Relaxed surfaces of CoCu (R-3m)

Miller indices refer to the conventional cell with roughly a = 2.5 Å, c = 12.6 Å. A slab's termination, or an adsorbate's site, needn't be the most stable one. Unless it was free, the lattice is the bulk crystal's, which may come from another functional.

A (0001) slab (2 Co and 2 Cu atoms, net moment 3.4 μB), relaxed in RPBE with the first 2 atoms held:
4
Lattice="2.5248 0 0 -1.2624 2.1865 0 0 0 20.5762" pbc="T T F"
Co 0 0 5.834
Cu 1.262 0.729 7.965
Co 0 1.458 10.101
Cu 0 0 12.224

A (0001) slab with C added as an adsorbate (1 C, 14 Co and 14 Cu atoms, net moment 21.9 μB), relaxed in RPBE with the first 14 atoms held:
29
Lattice="-1.2624 6.5595 0 -6.3119 2.1865 0 0 0 20.5762" pbc="T T F"
Cu 0 0 5.842
Cu -3.787 2.187 5.842
Cu -1.262 2.187 5.842
Cu -5.05 4.373 5.842
Cu -2.525 4.373 5.842
Cu -6.312 6.56 5.842
Cu -3.787 6.56 5.842
Co -2.525 1.458 7.965
Co -6.312 3.644 7.965
Co -3.787 3.644 7.965
Co -1.262 3.644 7.965
Co -5.05 5.831 7.965
Co -2.525 5.831 7.965
Co -6.312 8.017 7.965
Cu -1.262 0.729 10.106
Cu -5.054 2.914 10.101
Cu -2.522 2.912 10.101
Cu -6.303 5.101 10.109
Cu -3.786 5.106 10.101
Cu -1.267 5.095 10.109
Cu -5.053 7.296 10.109
Co -3.781 2.21 12.236
Co -5.032 4.356 12.236
Co -2.548 4.367 12.236
Co -1.25 2.29 12.25
Co -3.883 6.518 12.25
Co -6.312 6.56 12.25
Co -7.49 8.683 12.25
C -1.262 0.729 13.103

A (0001) slab with C added as an adsorbate (1 C, 14 Co and 14 Cu atoms, net moment 22.1 μB), relaxed in RPBE with the first 14 atoms held:
29
Lattice="-1.2624 6.5595 0 -6.3119 2.1865 0 0 0 20.5762" pbc="T T F"
Cu 0 0 5.842
Cu -3.787 2.187 5.842
Cu -1.262 2.187 5.842
Cu -5.05 4.373 5.842
Cu -2.525 4.373 5.842
Cu -6.312 6.56 5.842
Cu -3.787 6.56 5.842
Co -2.525 1.458 7.965
Co -6.312 3.644 7.965
Co -3.787 3.644 7.965
Co -1.262 3.644 7.965
Co -5.05 5.831 7.965
Co -2.525 5.831 7.965
Co -6.312 8.017 7.965
Cu -1.266 0.728 10.115
Cu -5.055 2.918 10.094
Cu -2.522 2.913 10.115
Cu -6.307 5.106 10.094
Cu -3.786 5.096 10.094
Cu -1.262 5.102 10.093
Cu -5.048 7.292 10.115
Co -5.05 4.373 12.221
Co -2.512 4.389 12.226
Co -6.332 6.563 12.226
Co -7.567 8.727 12.226
Co -3.854 2.241 12.285
Co -1.182 2.218 12.285
Co -3.801 6.474 12.285
C -2.525 1.458 13.175

A (0001) slab with O added as an adsorbate (14 Co, 14 Cu and 1 O atoms, net moment 24.2 μB), relaxed in RPBE with the first 14 atoms held:
29
Lattice="-1.2624 6.5595 0 -6.3119 2.1865 0 0 0 20.5762" pbc="T T F"
Cu 0 0 5.842
Cu -3.787 2.187 5.842
Cu -1.262 2.187 5.842
Cu -5.05 4.373 5.842
Cu -2.525 4.373 5.842
Cu -6.312 6.56 5.842
Cu -3.787 6.56 5.842
Co -2.525 1.458 7.965
Co -6.312 3.644 7.965
Co -3.787 3.644 7.965
Co -1.262 3.644 7.965
Co -5.05 5.831 7.965
Co -2.525 5.831 7.965
Co -6.312 8.017 7.965
Cu -1.261 0.723 10.129
Cu -5.057 2.907 10.091
Cu -2.528 2.926 10.091
Cu -6.312 5.102 10.065
Cu -3.783 5.106 10.129
Cu -1.268 5.103 10.129
Cu -5.038 7.286 10.091
Co -3.787 2.187 12.187
Co -1.267 2.245 12.178
Co -5.098 4.34 12.178
Co -6.259 6.534 12.178
Co -6.211 2.221 12.343
Co -2.545 4.269 12.343
Co -3.867 6.63 12.343
O -2.525 5.831 13.361

A (0001) slab with O added as an adsorbate (14 Co, 14 Cu and 1 O atoms, net moment 24.3 μB), relaxed in RPBE with the first 14 atoms held:
29
Lattice="-1.2624 6.5595 0 -6.3119 2.1865 0 0 0 20.5762" pbc="T T F"
Cu 0 0 5.842
Cu -3.787 2.187 5.842
Cu -1.262 2.187 5.842
Cu -5.05 4.373 5.842
Cu -2.525 4.373 5.842
Cu -6.312 6.56 5.842
Cu -3.787 6.56 5.842
Co -2.525 1.458 7.965
Co -6.312 3.644 7.965
Co -3.787 3.644 7.965
Co -1.262 3.644 7.965
Co -5.05 5.831 7.965
Co -2.525 5.831 7.965
Co -6.312 8.017 7.965
Cu -1.268 0.723 10.092
Cu -5.041 2.913 10.092
Cu -2.534 2.912 10.102
Cu -6.314 5.11 10.092
Cu -3.785 5.112 10.102
Cu -1.255 5.095 10.102
Cu -5.049 7.288 10.134
Co -0.037 0.02 12.182
Co -1.225 2.208 12.182
Co -5.047 4.33 12.182
Co -2.524 4.373 12.199
Co -3.774 2.285 12.333
Co -6.403 6.52 12.333
Co -3.706 6.499 12.333
O -5.049 7.288 13.365
